Relaxed crystal structures

In4Se3 (R-3m), relaxed in r2SCAN+rVV10:
{"group": "R-3m", "cell": {"a": 4.096, "c": 37.23}, "sites": [["Se", "3a", 0, 0, 0], ["Se", "6c", 0, 0, 0.4299], ["In", "6c", 0, 0, 0.139], ["In", "6c", 0, 0, 0.2877]]}

In2Se (R-3m), relaxed in r2SCAN+rVV10:
{"group": "R-3m", "cell": {"a": 3.964, "c": 17.566}, "sites": [["Se", "3a", 0, 0, 0], ["In", "6c", 0, 0, 0.2304]]}

InSe (P3m1), relaxed in r2SCAN+rVV10:
{"group": "P3m1", "cell": {"a": 4.128, "c": 8.292}, "sites": [["Se", "1a", 0, 0, 0], ["In", "1b", "1/3", "2/3", 0.1425], ["Se", "1b", "1/3", "2/3", 0.4482], ["In", "1c", "2/3", "1/3", 0.6388]]}

InSe (C2/m), relaxed in r2SCAN+rVV10:
{"group": "C2/m", "cell": {"a": 11.752, "b": 4.106, "c": 4.711, "beta": 110.35}, "sites": [["In", "4i", 0.1131, 0, 0.9644], ["Se", "4i", 0.3424, 0, 0.3506]]}

In2Se3 (P31m), relaxed in r2SCAN+rVV10:
{"group": "P31m", "cell": {"a": 7.032, "c": 12.924}, "sites": [["Se", "3c", 0.6685, 0, 0], ["In", "3c", 0.3362, 0, 0.0889], ["Se", "3c", 0.2995, 0, 0.2881], ["In", "2b", "1/3", "2/3", 0.3616], ["Se", "2b", "1/3", "2/3", 0.5539], ["Se", "1a", 0, 0, 0.5482], ["In", "3c", 0.69, 0, 0.675], ["Se", "3c", 0.3479, 0, 0.781]]}

In11Se16 (P3m1), no spin, relaxed in r2SCAN+rVV10:
{"group": "P3m1", "cell": {"a": 8.18, "c": 13.159}, "sites": [["Se", "1a", 0, 0, 0], ["Se", "3d", 0.488, 0.512, 0], ["In", "3d", 0.1641, 0.8359, 0.0919], ["In", "1c", "2/3", "1/3", -0.0528], ["Se", "3d", 0.1496, 0.8504, 0.2893], ["Se", "1c", "2/3", "1/3", 0.2594], ["In", "3d", 0.5018, 0.4982, 0.3542], ["Se", "3d", 0.4994, 0.5006, 0.5465], ["Se", "1a", 0, 0, 0.529], ["In", "3d", 0.8487, 0.1513, 0.655], ["In", "1b", "1/3", "2/3", 0.6774], ["Se", "3d", 0.1648, 0.8352, 0.7704], ["Se", "1c", "2/3", "1/3", 0.7508]]}

In2Se3 (P31m), no spin, relaxed in r2SCAN+rVV10:
{"group": "P31m", "cell": {"a": 7.034, "c": 12.88}, "sites": [["In", "2b", "1/3", "2/3", 0], ["In", "3c", 0.3105, 0, 0.3149], ["In", "3c", 0.6661, 0, 0.7264], ["Se", "1a", 0, 0, 0.1883], ["Se", "1a", 0, 0, 0.6359], ["Se", "2b", "1/3", "2/3", 0.193], ["Se", "2b", "1/3", "2/3", 0.6374], ["Se", "3c", 0.6516, 0, 0.421], ["Se", "3c", 0.7007, 0, 0.927]]}

In2Se3 (P31m), no spin, relaxed in r2SCAN+rVV10:
{"group": "P31m", "cell": {"a": 6.966, "c": 16.018}, "sites": [["Se", "3c", 0.3388, 0, 0], ["In", "1a", 0, 0, 0.0687], ["In", "2b", "1/3", "2/3", 0.076], ["Se", "1a", 0, 0, 0.2291], ["Se", "2b", "1/3", "2/3", 0.2362], ["In", "3c", 0.6724, 0, 0.333], ["Se", "3c", 0.3276, 0, 0.421], ["In", "1a", 0, 0, 0.5474], ["Se", "3c", 0.6772, 0, 0.6282], ["In", "3c", 0.3147, 0, 0.735], ["Se", "1a", 0, 0, 0.8319], ["Se", "2b", "1/3", "2/3", 0.8147]]}

In2Se3 (Cm), relaxed in r2SCAN+rVV10:
{"group": "Cm", "cell": {"a": 6.985, "b": 12.1, "c": 16.88, "beta": 105.98}, "sites": [["Se", "2a", 0.6612, 0, 0], ["Se", "4b", 0.1597, 0.1672, 0.0003], ["In", "2a", 0.0425, 0, 0.073], ["In", "4b", 0.0418, 0.3336, 0.073], ["Se", "2a", 0.1393, 0, 0.231], ["Se", "4b", 0.1509, 0.3378, 0.231], ["In", "2a", 0.5256, 0, 0.3299], ["In", "4b", 0.5561, 0.3231, 0.3294], ["Se", "2a", 0.9293, 0, 0.4043], ["Se", "4b", 0.438, 0.1669, 0.4181], ["In", "2a", 0.0362, 0, 0.5641], ["Se", "2a", 0.4093, 0, 0.6381], ["Se", "4b", 0.4234, 0.3381, 0.638], ["In", "2a", 0.842, 0, 0.7446], ["In", "4b", 0.3135, 0.1571, 0.7446], ["Se", "2a", 0.2193, 0, 0.8394], ["Se", "4b", 0.2084, 0.3333, 0.8228]]}

In2Se3 (Cm), no spin, relaxed in r2SCAN+rVV10:
{"group": "Cm", "cell": {"a": 6.984, "b": 12.098, "c": 16.497, "beta": 98.09}, "sites": [["Se", "2a", 0.6612, 0, 0], ["Se", "4b", 0.1644, 0.1677, 0.0001], ["In", "2a", 0.0203, 0, 0.0707], ["In", "4b", 0.0209, 0.3333, 0.0729], ["Se", "2a", 0.0634, 0, 0.2278], ["Se", "4b", 0.0761, 0.3373, 0.2294], ["In", "2a", 0.4165, 0, 0.3268], ["In", "4b", 0.448, 0.3234, 0.3273], ["Se", "2a", 0.7956, 0, 0.401], ["Se", "4b", 0.3002, 0.1665, 0.4149], ["In", "2a", 0.8506, 0, 0.5601], ["Se", "2a", 0.1989, 0, 0.6328], ["Se", "4b", 0.2127, 0.338, 0.6329], ["In", "2a", 0.5959, 0, 0.7392], ["In", "4b", 0.0673, 0.1572, 0.7391], ["Se", "2a", 0.9416, 0, 0.8331], ["Se", "4b", 0.9358, 0.3333, 0.8166]]}

In2Se3 (P31m), relaxed in r2SCAN+rVV10:
{"group": "P31m", "cell": {"a": 6.97, "c": 19.156}, "sites": [["Se", "3c", 0.3328, 0, 0], ["In", "3c", 0.6639, 0, 0.0625], ["Se", "3c", 0.6966, 0, 0.1952], ["In", "2b", "1/3", "2/3", 0.2563], ["Se", "3c", 0.3599, 0, 0.3473], ["In", "3c", 0.629, 0, 0.4436], ["Se", "1a", 0, 0, 0.4894], ["Se", "2b", "1/3", "2/3", 0.5217], ["In", "1a", 0, 0, 0.6267], ["Se", "3c", 0.3245, 0, 0.6886], ["In", "3c", 0.6859, 0, 0.78], ["Se", "2b", "1/3", "2/3", 0.8456], ["Se", "1a", 0, 0, 0.8599]]}

In2Se3 (Cm), relaxed in r2SCAN+rVV10:
{"group": "Cm", "cell": {"a": 6.984, "b": 12.096, "c": 16.435, "beta": 98.18}, "sites": [["Se", "2a", 0, 0, 0], ["Se", "4b", 0.0017, 0.3328, 0.0003], ["In", "2a", 0.6916, 0, 0.0728], ["In", "4b", 0.6923, 0.3336, 0.0728], ["Se", "2a", 0.7524, 0, 0.2303], ["Se", "4b", 0.7411, 0.3377, 0.2303], ["In", "2a", 0.4651, 0, 0.329], ["In", "4b", 0.9342, 0.1769, 0.3286], ["Se", "2a", 0.1357, 0, 0.4031], ["Se", "4b", 0.1408, 0.3332, 0.417], ["In", "2a", 0.1882, 0, 0.5625], ["Se", "2a", 0.5369, 0, 0.6361], ["Se", "4b", 0.0509, 0.162, 0.6362], ["In", "2a", 0.9344, 0, 0.7426], ["In", "4b", 0.9057, 0.3429, 0.7425], ["Se", "2a", 0.2804, 0, 0.8372], ["Se", "4b", 0.2746, 0.3333, 0.8206]]}

In2Se3 (Cm), relaxed in r2SCAN+rVV10:
{"group": "Cm", "cell": {"a": 6.964, "b": 12.064, "c": 19.248, "beta": 96.91}, "sites": [["Se", "2a", 0, 0, 0], ["Se", "4b", -0.0005, 0.3337, 0.0018], ["In", "2a", 0.6894, 0, 0.0645], ["In", "4b", 0.6864, 0.3341, 0.0645], ["Se", "2a", 0.7372, 0, 0.1973], ["Se", "4b", 0.7284, 0.3358, 0.1973], ["In", "2a", 0.435, 0, 0.2824], ["In", "4b", 0.922, 0.171, 0.2827], ["Se", "2a", 0.1164, 0, 0.3526], ["Se", "4b", 0.1164, 0.3335, 0.3535], ["In", "2a", 0.166, 0, 0.5016], ["Se", "2a", 0.5354, 0, 0.5133], ["Se", "4b", -0.013, 0.1827, 0.5132], ["In", "4b", 0.1968, 0.3333, 0.5947], ["Se", "2a", 0.8652, 0, 0.6839], ["Se", "4b", 0.907, 0.3194, 0.6838], ["In", "2a", 0.6056, 0, 0.7781], ["In", "4b", 0.084, 0.1737, 0.7778], ["Se", "2a", 0.2778, 0, 0.8377], ["Se", "4b", 0.2825, 0.3332, 0.8519]]}

In2Se3 (Cm), relaxed in r2SCAN+rVV10:
{"group": "Cm", "cell": {"a": 7.016, "b": 12.046, "c": 22.856, "beta": 101.87}, "sites": [["Se", "2a", 0.3352, 0, 0], ["Se", "4b", 0.3305, 0.3337, 0.0002], ["In", "2a", 0.0381, 0, 0.0521], ["In", "4b", 0.5341, 0.1681, 0.0534], ["Se", "2a", 0.0742, 0, 0.1667], ["Se", "4b", 0.6281, 0.1488, 0.1682], ["In", "4b", 0.8059, 0.334, 0.2112], ["Se", "4b", 0.8809, 0.3361, 0.322], ["Se", "2a", 0.8938, 0, 0.3189], ["In", "2a", 0.6282, 0, 0.3901], ["In", "4b", 0.5764, 0.3393, 0.394], ["Se", "2a", 0.3137, 0, 0.4538], ["Se", "4b", 0.7888, 0.1731, 0.4541], ["In", "2a", 0.3859, 0, 0.5747], ["Se", "2a", 0.7612, 0, 0.5915], ["Se", "4b", 0.2112, 0.1817, 0.5917], ["In", "4b", 0.4395, 0.3328, 0.6589], ["Se", "2a", 0.1397, 0, 0.7382], ["Se", "4b", 0.1818, 0.3215, 0.737], ["In", "2a", 0.8836, 0, 0.813], ["In", "4b", 0.363, 0.1713, 0.8167], ["Se", "2a", 0.5775, 0, 0.8686], ["Se", "4b", 0.5799, 0.3335, 0.8794]]}

In2Se3 (C2/m), no spin, relaxed in r2SCAN+rVV10:
{"group": "C2/m", "cell": {"a": 6.943, "b": 12.217, "c": 38.3, "beta": 90.22}, "sites": [["Se", "4i", 0.1687, 0, 0.04], ["Se", "8j", 0.671, 0.1659, 0.0399], ["In", "4i", 0.5033, 0, 0.0718], ["In", "8j", 0.5082, 0.3316, 0.0719], ["Se", "4i", 0.5358, 0, 0.1374], ["Se", "8j", 0.4896, 0.3461, 0.1374], ["In", "8j", 0.8394, 0.3355, 0.1698], ["Se", "4i", 0.2105, 0, 0.2135], ["Se", "8j", 0.6707, 0.1848, 0.2134], ["In", "4i", 0.4454, 0, 0.2676], ["In", "8j", 0.5009, 0.3108, 0.2615], ["Se", "4i", 0.8229, 0, 0.2833], ["Se", "8j", 0.8149, 0.3306, 0.3022], ["In", "4i", 0.8245, 0, 0.3526], ["Se", "4i", 0.154, 0, 0.3815], ["Se", "8j", 0.6615, 0.1624, 0.3814], ["In", "4i", 0.5077, 0, 0.4284], ["In", "8j", 0.4818, 0.3431, 0.4285], ["Se", "8j", 0.8268, 0.3325, 0.4601], ["Se", "4i", 0.8248, 0, 0.467]]}
